Relaxed structures from a DFT study of a free-standing (001) film of 4 cation layers cut from polar orthorhombic (Pca21) HfO2; polar axis c, with 1 × (F⁻ added on the positive face and O replaced by F on the negative face) per 26 Å² cell

They can include metastable forms, forms that only their symmetry keeps from distorting, and reference structures, such as a clean host or a free molecule. Many lattices were held, and may come from another functional. Learned potentials proposed many of the starting structures, and made any amorphous part.

A film (2 F, 8 Hf and 15 O atoms), relaxed in r2SCAN+rVV10:
25
Lattice="5.0147 0 0 0 5.2247 0 0 0 23.9" pbc="T T F"
F 2.203 1.161 6.982
O 0.38 3.318 7.695
O 4.396 0.544 8.162
Hf 3.765 2.381 8.298
Hf 1.189 5.086 8.292
O 2.696 3.911 9.251
O 2.197 1.33 9.466
O 4.537 2.116 10.21
O 0.479 4.65 10.251
Hf 3.659 0.221 10.624
Hf 1.387 2.822 10.72
O 2.776 4.003 11.856
O 2.324 1.386 11.952
O 4.623 0.674 12.555
O 0.468 3.272 12.622
Hf 3.761 2.432 13.225
Hf 1.342 5.093 13.152
O 2.727 3.912 14.337
O 2.297 1.278 14.439
O 0.33 4.559 15.082
O 4.66 1.966 15.163
Hf 3.548 0.132 15.674
Hf 1.495 2.895 15.663
O 2.585 4.101 16.828
F 2.37 1.479 16.918
